Relaxed structures: amorphous In71Ga19Si10 oxide

A learned potential made each cell by melting and quenching, and DFT then relaxed it at 0 K.

A cell of the glass, with its volume free (Ga7In27O59Si4), relaxed in r2SCAN+rVV10:
97
Lattice="10.8248 0 0 0 10.8248 0 0 0 10.8248" pbc="T T T"
O 4.125 6.168 0.047
O 4.668 9.303 0.206
Si 0.721 1.665 0.458
O 7.117 5.336 0.591
In 8.495 7.191 0.595
O 3.769 3.692 0.736
Ga 6.369 9.824 0.896
O 10.352 0.655 0.969
O 1.97 8.4 0.959
O 10.003 8.71 0.954
Si 10.392 5.074 1.295
In 4.886 2.001 1.423
O 1.144 5.291 1.5
O 7.875 0.027 1.632
In 5.523 6.185 1.677
O 6.867 8.097 1.689
O 1.181 2.47 1.77
O 9.552 3.732 1.801
Ga 7.713 4.107 1.857
In 3.569 9.277 1.925
O 9.724 6.313 2.161
In 0.728 7.43 2.338
O 5.35 10.794 2.365
O 6.524 2.835 2.457
In 2.493 3.933 2.527
In 9.724 10.062 2.574
O 4.62 7.708 3.016
O 4.303 5.044 3.143
O 3.908 2.34 3.235
O 7.238 5.412 3.156
O 2.797 10.44 3.306
In 7.379 1.038 3.422
In 10.576 2.522 3.487
O 10.781 0.533 3.809
In 6.54 8.479 3.842
O 1.852 6.565 3.926
O 10.737 8.671 3.862
Ga 4.176 0.609 4.097
O 1.122 3.869 4.103
Ga 3.643 6.526 4.141
O 8.1 9.889 4.165
O 8.664 2.401 4.296
In 5.411 3.556 4.392
Si 7.878 5.528 4.667
O 5.845 1.348 4.834
In 1.393 10.293 4.86
O 9.377 4.979 5.013
O 7.778 7.149 4.953
O 5.396 9.549 5.243
In 0.584 5.494 5.316
O 6.966 4.452 5.493
O 3.019 0.768 5.561
In 9.342 8.608 5.568
O 4.575 6.399 5.69
O 2.509 8.753 5.791
O 4.363 3.484 6.19
In 6.602 0.029 6.44
In 8.697 3.162 6.362
O 10.586 7.129 6.525
O 10.814 9.952 6.495
In 4.378 8.298 6.583
Ga 3.701 1.897 6.776
O 1.783 4.724 6.765
O 10.619 2.193 6.935
O 7.881 9.211 7.035
O 8.214 1.124 7.072
In 3.721 5.143 7.294
Ga 9.974 0.528 7.416
In 1.369 8.363 7.439
O 5.146 1.006 7.711
O 3.148 7.063 7.949
O 10.047 4.537 7.984
O 7.553 3.653 8.091
In 1.059 3.394 8.236
O 2.632 1.987 8.254
O 5.425 8.479 8.369
In 9.967 6.49 8.51
Ga 7.234 8.66 8.659
In 6.08 2.565 8.961
O 2.535 9.528 8.974
O 4.743 4.261 9.072
O 10.104 10.695 9.15
O 0.463 7.842 9.209
O 8.203 7.254 9.339
In 3.49 0.472 9.399
O 2.236 4.716 9.511
In 8.997 3.707 9.611
In 3.786 7.926 9.72
O 0.081 2.604 10.087
O 7.283 9.877 10.076
Si 3.644 4.665 10.25
O 5.101 1.306 10.38
In 0.678 9.543 10.398
In 8.676 0.557 10.498
O 7.704 2.394 10.547
O 9.831 5.391 10.606
O 1.886 0.603 10.817

A cell of the glass, with its volume free (Ga8In28O62Si4), relaxed in r2SCAN+rVV10:
102
Lattice="10.8507 0 0 0 10.8507 0 0 0 10.8507" pbc="T T T"
O 1.234 3.793 0.117
O 9.324 4.501 0.073
O 6.669 5.596 0.206
In 1.72 1.749 0.307
O 6.147 1.854 0.429
In 7.465 3.59 0.435
O 1.455 6.446 0.52
O 2.158 10.577 0.744
In 6.634 10.589 0.69
Ga 7.695 6.95 0.763
O 3.578 2.337 0.943
O 10.508 9.393 1.036
O 3.441 8.475 1.14
O 6.965 8.568 1.486
In 10.605 3.838 1.57
O 3.883 5.251 1.708
O 9.272 6.804 1.879
O 8.747 2.909 2.123
O 6.25 3.901 2.201
In 4.945 1.848 2.324
In 2.292 6.388 2.387
In 8.971 8.963 2.401
O 8.095 0.041 2.541
O 0.703 2.042 2.49
In 1.263 9.679 2.454
O 5.379 10.623 2.519
Si 5.206 5.092 2.605
In 4.951 8.512 2.655
O 6.054 6.504 2.786
In 9.734 1.219 3.204
O 0.799 4.795 3.182
O 0.873 7.698 3.353
Ga 7.699 3.387 3.601
In 10.128 6.233 3.838
O 3.674 7.196 3.837
O 10.475 10.145 3.764
O 3.416 1.787 3.912
O 6.401 2.06 3.936
O 2.73 9.802 3.992
O 4.807 4.456 4.088
In 1.727 3.054 4.185
O 8.66 7.886 4.248
O 8.005 5.116 4.326
Ga 7.069 6.863 4.315
In 6.767 10.843 4.336
O 6.091 8.836 4.536
O 9.037 2.536 4.699
Ga 3.317 0.286 5.071
In 2.187 8.079 5.114
In 5.005 2.642 5.434
In 3.997 5.587 5.58
O 1.971 6.025 5.563
In 9.76 9.097 5.619
O 5.077 0.499 5.688
O 0.824 1.976 5.671
O 6.011 6.591 5.789
O 8.445 10.747 5.756
O 10.011 6.09 5.919
O 3.178 3.429 6.026
Ga 5.559 8.328 6.268
In 8.347 4.794 6.441
In 9.727 1.652 6.5
O 0.791 8.82 6.454
O 6.587 3.361 6.662
O 3.731 8.107 6.81
O 2.685 0.131 6.87
In 0.799 5.782 7.235
O 8.701 8.536 7.337
O 9.673 3.55 7.426
In 1.987 2.231 7.452
O 4.307 5.679 7.591
O 5.867 9.512 7.623
O 8.007 1.444 7.849
O 7.527 5.983 7.921
In 7.735 10.244 7.945
O 0.13 0.605 7.989
Ga 1.231 9.875 7.96
Si 6.807 2.503 8.063
Si 3.712 7.111 8.183
O 1.411 4.059 8.335
In 4.292 10.742 8.28
O 5.437 1.7 8.477
Ga 8.82 7.116 8.491
O 2.193 6.754 8.634
O 10.37 6.141 8.852
In 5.878 5.51 9.122
O 7.103 3.587 9.205
O 0.093 9.069 9.215
O 2.767 9.481 9.23
O 2.944 1.577 9.268
In 10.397 3.749 9.359
O 4.745 7.371 9.379
O 4.377 4.185 9.825
O 8.015 10.53 9.998
In 2.566 5.117 10.098
In 10.071 10.703 10.11
Ga 4.535 2.369 10.151
O 8.656 7.719 10.226
O 4.732 10.378 10.485
O 10.516 1.777 10.591
In 10.751 7.5 10.612
Si 3.304 9.63 10.82

A cell of the glass, with its volume free (Ga7In29O62Si4), relaxed in r2SCAN+rVV10:
102
Lattice="10.9381 0 0 0 10.9381 0 0 0 10.9381" pbc="T T T"
In 1.46 2.606 0.022
O 3.936 6.562 0.026
Ga 10.749 8.633 0.112
O 6.092 9.461 0.342
O 9.247 9.656 0.343
In 2.815 10.049 0.348
O 3.259 3.582 0.56
O 0.576 4.45 0.581
O 6.467 4.296 0.715
In 2.01 6.06 0.818
Ga 5.222 7.732 0.767
In 9.023 0.643 0.905
O 8.253 2.684 1.119
O 5.59 1.306 1.196
O 10.719 1.895 1.174
O 9.201 5.565 1.152
O 2.201 0.88 1.263
O 0.588 7.586 1.426
Ga 7.354 5.88 1.491
O 3.918 9.048 1.774
In 3.809 2.092 2.027
In 9.886 3.786 2.109
O 5.735 6.703 2.26
In 6.069 10.361 2.261
In 6.763 2.598 2.63
O 8.101 7.439 2.568
O 7.805 0.53 2.685
In 10.043 6.924 2.749
O 2.682 6.154 2.783
In 0.804 1.126 2.918
O 7.8 4.463 3.067
O 10.289 10.451 3.076
O 4.874 3.461 3.334
O 2.159 2.608 3.374
In 4.539 5.543 3.407
O 10.89 5.128 3.491
O 4.624 0.531 3.585
O 10.145 2.326 3.917
O 5.915 9.095 3.928
In 3.694 9.561 3.9
Ga 7.011 7.584 4.049
O 1.705 10.328 3.997
O 0.217 8.051 4.24
Si 0.213 9.671 4.241
In 8.813 0.732 4.598
In 1.771 6.518 4.598
O 7.083 2.203 4.721
O 6.025 6.142 4.847
In 3.29 3.092 4.974
In 7.235 4.39 5.052
In 10.782 3.921 5.235
O 3.144 8.005 5.166
O 3.495 5.128 5.283
O 8.357 7.796 5.363
In 5.716 0.582 5.485
O 10.441 10.366 5.565
O 9.025 4.825 5.961
O 7.551 10.666 5.975
O 0.675 5.754 6.129
O 4.174 10.04 6.06
O 4.279 1.952 6.294
O 1.686 3.223 6.437
Si 3.705 8.439 6.704
In 4.85 5.833 6.849
O 10.32 2.406 6.876
In 9.751 6.789 6.868
In 7.196 8.756 6.862
O 6.44 4.488 7
O 5.255 7.899 7.006
O 1.419 0.644 7.339
O 2.97 6.924 7.398
Ga 0.001 10.194 7.362
O 7.652 2.095 7.494
Si 0.87 2.186 7.469
O 0.291 8.373 7.496
In 3.468 0.283 7.789
In 5.592 2.782 7.78
In 8.828 3.741 7.777
In 1.816 5.037 7.901
O 5.489 0.69 8.044
O 8.084 7.291 8.031
O 2.929 9.207 7.976
O 10.431 5.071 8.227
Ga 8.163 0.554 8.34
O 3.963 4.465 8.357
O 9.911 0.112 8.545
Ga 1.702 7.937 8.692
O 7.252 9.891 8.735
O 1.254 2.831 8.915
O 1.483 6.301 9.612
O 5.903 2.936 9.819
O 8.455 3.975 9.803
O 3.664 0.351 9.919
O 9.862 7.472 9.978
In 7.949 8.315 9.956
In 5.774 0.334 10.108
O 7.739 1.304 10.174
In 10.136 5.46 10.214
O 1.341 9.182 10.158
In 4.712 4.664 10.405
Si 7.362 3.107 10.667
O 6.746 6.89 10.849

A cell of the glass, with its volume free (Ga8In28O62Si4), relaxed in r2SCAN+rVV10:
102
Lattice="10.9657 0 0 0 10.9657 0 0 0 10.9657" pbc="T T T"
O 10.854 4.578 0.024
O 0.408 7.579 0.146
O 9.376 9.486 0.109
O 6.565 9.681 0.087
In 1.741 0.498 0.181
In 8.469 1.299 0.55
O 3.685 8.079 0.521
Ga 4.815 9.657 0.514
O 7.421 3.069 0.575
O 6.041 6.427 0.607
Si 5.87 3.03 1.15
O 3.023 5.094 1.067
Ga 10.905 9.113 1.185
O 2.052 2.213 1.323
In 0.113 2.919 1.324
O 5.525 1.489 1.52
O 8.422 5.735 1.487
O 1.555 9.849 1.518
In 7.948 9.062 1.588
In 10.425 6.202 1.659
O 8.302 0.098 2.158
O 5.752 4.013 2.401
O 4.793 9.871 2.395
O 0.861 4.489 2.55
Si 2.359 5.166 2.539
O 9.898 8.293 2.5
In 3.127 8.502 2.537
In 6.477 5.947 2.598
O 9.744 2.621 2.828
O 1.901 6.747 2.786
Ga 5.029 0.669 3.056
O 7.304 7.871 3.163
O 4.731 7.229 3.547
In 8.34 1.338 3.82
O 3.181 4.629 3.846
O 10.089 5.969 3.773
O 3.422 1.101 3.863
O 6.445 0.295 4.245
O 2.229 9.127 4.274
In 10.47 4.048 4.357
In 9.026 7.566 4.505
In 5.955 8.824 4.502
O 6.505 5.229 4.747
In 1.349 7.233 4.75
O 8.326 3.163 4.966
In 3.172 2.866 5.12
Ga 2.844 10.727 5.094
O 9.647 0.491 5.187
O 5.628 2.722 5.176
O 0.921 2.756 5.198
In 4.47 5.918 5.176
Si 6.86 3.772 5.401
O 7.863 8.978 5.522
O 4.518 9.876 5.578
O 10.71 8.113 5.714
O 0.809 5.486 5.884
O 1.223 10.958 5.993
Ga 0.078 1.399 6.087
In 5.593 0.797 6.246
O 2.915 7.065 6.197
Ga 8.776 10.305 6.341
O 8.823 6.224 6.387
O 5.673 7.326 6.368
O 3.504 1.213 6.473
O 3.797 4.394 6.561
Ga 10.527 6.319 7
O 7.507 0.496 7.051
O 7.02 3.923 7.055
In 0.745 9.333 7.138
In 4.167 8.468 7.303
In 7.213 6.612 7.584
O 10.253 1.735 7.748
In 2.254 5.575 7.655
O 9.828 9.982 7.867
In 8.135 2.321 7.989
O 2.582 9.636 8.035
O 0.421 7.531 8.231
O 5.237 10.087 8.159
O 5.521 1.845 8.298
In 5.079 3.833 8.253
O 0.173 4.898 8.294
In 3.667 0.574 8.553
O 7.841 8.273 8.675
O 3.361 7.189 8.924
O 6.114 5.531 9.028
In 7.058 10.135 9.024
Ga 10.29 0.469 9.176
O 3.298 4.635 9.218
O 8.893 3.673 9.393
O 8.344 0.751 9.53
O 2.283 1.791 9.499
Si 10.118 4.744 9.537
In 9.788 8.158 9.501
O 9.176 6.115 9.598
O 0.642 10.175 9.763
In 2.154 8.584 9.973
In 4.327 6.158 10.523
O 3.563 10.536 10.494
In 7.504 5.15 10.669
In 2.946 3.312 10.773
O 5.028 3.506 10.795
O 10.522 1.366 10.943

A cell of the glass, with its volume free (Ga7In27O59Si4), relaxed in r2SCAN+rVV10:
97
Lattice="10.7289 0 0 0 10.7289 0 0 0 10.7289" pbc="T T T"
O 0.576 0.041 0.134
O 6.142 0.937 0.082
O 3.191 5.179 0.199
O 9.322 6.788 0.238
Ga 2.536 6.91 0.159
O 6.733 6.612 0.337
In 9.679 1.46 0.413
O 2.257 2.606 0.36
Ga 5.268 5.263 0.394
In 10.488 8.715 0.363
O 8.671 3.229 0.803
In 6.957 9.793 0.825
O 5.493 3.516 0.966
O 0.778 4.44 0.996
O 1.051 7.319 1.121
O 3.647 8.033 1.135
Si 8.063 6.881 1.265
O 3.368 0.227 1.588
In 3.933 2.311 1.565
O 8.222 0.502 1.925
In 7.081 2.485 1.911
O 8.225 8.386 1.898
O 4.911 5.938 2.109
In 1.394 0.34 2.251
O 0.009 1.824 2.286
O 8.096 5.694 2.336
Ga 0.828 3.475 2.524
O 5.74 9.312 2.537
Ga 4.72 7.773 2.623
O 0.152 9.404 2.576
O 2.583 3.152 3.051
O 5.322 1.704 3.16
In 1.32 7.699 3.151
In 8.973 9.861 3.429
O 2.291 5.848 3.548
Ga 4.031 5.3 3.578
In 4.376 10.546 3.564
O 3.208 8.632 3.746
O 7.653 3.383 3.788
Ga 9.08 5.255 3.772
O 10.396 3.931 3.946
O 10.432 6.626 4.062
O 2.431 0.651 4.332
O 5.023 6.826 4.39
In 9.206 2.262 4.692
O 10.107 0.418 4.773
O 4.446 4.058 4.802
In 6.016 2.663 5.048
O 8.104 8.75 4.962
In 2.784 2.645 5.11
In 1.278 5.594 5.34
O 7.424 1.183 5.435
O 8.323 5.727 5.407
O 5.097 10.063 5.534
In 1.149 10.401 5.736
In 6.392 6.142 5.752
In 3.96 8.116 5.767
O 0.588 8.453 5.779
In 9.47 7.446 5.923
O 1.37 3.686 6.165
In 7.098 10.021 6.272
O 2.813 6.53 6.505
O 4.285 2.151 6.562
O 6.294 4.258 6.707
O 9.139 2.923 6.799
O 2.785 9.476 6.901
O 0.069 6.144 6.984
O 5.731 7.68 6.98
In 4.223 0.2 7.335
O 0.993 0.901 7.396
O 8.954 10.007 7.453
In 1.528 7.712 7.723
In 9.721 1.181 7.829
Ga 7.692 3.715 7.84
In 0.06 4.184 7.795
O 8.222 7.647 8.022
O 6.225 0.193 8.089
In 4.569 3.821 8.062
Si 9.085 8.872 8.644
O 8.855 4.726 8.748
O 6.338 2.731 8.77
O 2.734 3.461 8.9
O 10.665 8.536 8.881
In 6.306 7.296 8.989
O 5.324 5.434 9.227
O 3.562 0.461 9.286
Si 6.697 1.211 9.301
O 10.676 2.481 9.348
O 8.325 1.228 9.397
In 1.758 1.39 9.354
O 2.706 8.001 9.423
O 0.942 5.113 9.475
O 5.737 8.977 10.042
O 8.644 9.385 10.133
Si 2 4.144 10.376
In 3.814 9.577 10.515
In 9.736 4.796 10.641

A cell of the glass, with its volume free (Ga8In28O62Si4), relaxed in r2SCAN+rVV10:
102
Lattice="10.9034 0 0 0 10.9034 0 0 0 10.9034" pbc="T T T"
O 4.564 9.936 0.063
Ga 0.792 10.219 0.098
O 7.309 10.716 0.07
O 10.195 1.744 0.221
O 1.596 8.602 0.193
Ga 10.606 5.897 0.338
O 7.306 2.93 0.375
O 5.298 5.261 0.72
O 1.065 4.654 0.891
O 4.673 1.474 0.963
Ga 5.828 0.092 1.093
In 3.102 5.25 1.079
In 5.446 3.337 1.309
In 3.455 8.436 1.268
Ga 8.455 3.843 1.446
In 6.692 6.822 1.396
Ga 9.748 8.366 1.5
O 10.503 10.055 1.519
In 2.972 1.045 2.062
O 10.511 6.764 2.059
O 8.02 8.463 2.146
In 10.17 1.182 2.284
O 1.187 2.065 2.327
O 7.875 5.398 2.332
O 2.43 6.879 2.342
O 5.105 7.692 2.44
O 2.689 9.944 2.624
O 8.22 0.751 2.849
O 3.457 3.857 2.779
O 5.81 10.492 2.899
O 9.393 3.247 2.96
Ga 7.572 9.934 3.082
O 6.223 3.06 3.214
In 9.696 5.433 3.447
Si 1.765 6.708 3.794
In 1.626 3.36 3.943
O 3.636 1.328 4.042
O 0.945 5.317 3.956
O 10.643 0.011 4.079
In 7.757 2.268 4.302
In 1.532 9.861 4.318
In 5.048 7.162 4.423
O 0.753 7.885 4.39
Ga 4.933 0.125 4.528
In 4.694 3.33 4.557
O 8.191 9.686 4.813
O 3.011 6.802 4.872
O 6.922 7.217 5.179
Si 9.518 10.591 5.223
O 9.383 5.774 5.368
O 5.034 9.381 5.359
O 0.383 2.73 5.5
O 5.147 5.201 5.509
O 5.87 1.437 5.568
O 8.832 1.048 5.746
O 2.956 3.506 5.762
O 7.783 3.474 6.024
O 2.315 10.348 6.147
In 10.589 7.212 6.238
O 10.261 9.607 6.245
In 7.456 5.537 6.327
In 7.284 8.743 6.541
In 3.2 5.484 6.58
In 9.625 2.676 6.848
O 1.016 5.555 7.002
In 1.777 2.335 7.06
In 3.937 9.246 7.164
O 8.712 7.364 7.311
In 6.284 1.589 7.616
O 3.385 7.245 7.733
In 0.776 10.258 7.69
O 0.139 1.303 7.828
O 5.728 8.251 7.88
O 0.469 8.173 7.974
O 9.698 4.44 8.077
Si 0.339 4.912 8.348
O 6.786 5.35 8.326
O 3.861 4.694 8.445
O 8.013 9.937 8.351
O 5.126 10.9 8.444
O 8.163 2.073 8.477
O 3.267 1.921 8.566
O 1.182 3.589 8.789
O 2.613 9.826 8.778
In 9.423 8.361 8.957
O 5.589 2.858 9.148
Si 4.014 3.275 9.212
In 5.159 6.423 9.162
In 2.002 7.591 9.296
In 7.833 3.995 9.439
O 0.503 6.031 9.523
In 6.31 9.424 9.564
O 10.478 10.182 9.59
Ga 3.583 0.255 9.659
In 8.907 0.676 9.837
O 6.507 7.541 10.394
O 3.534 6.869 10.569
O 3.352 3.426 10.711
In 1.106 2.808 10.816
O 9.551 7.52 10.774
O 2.077 0.726 10.895
O 9.303 4.611 10.888
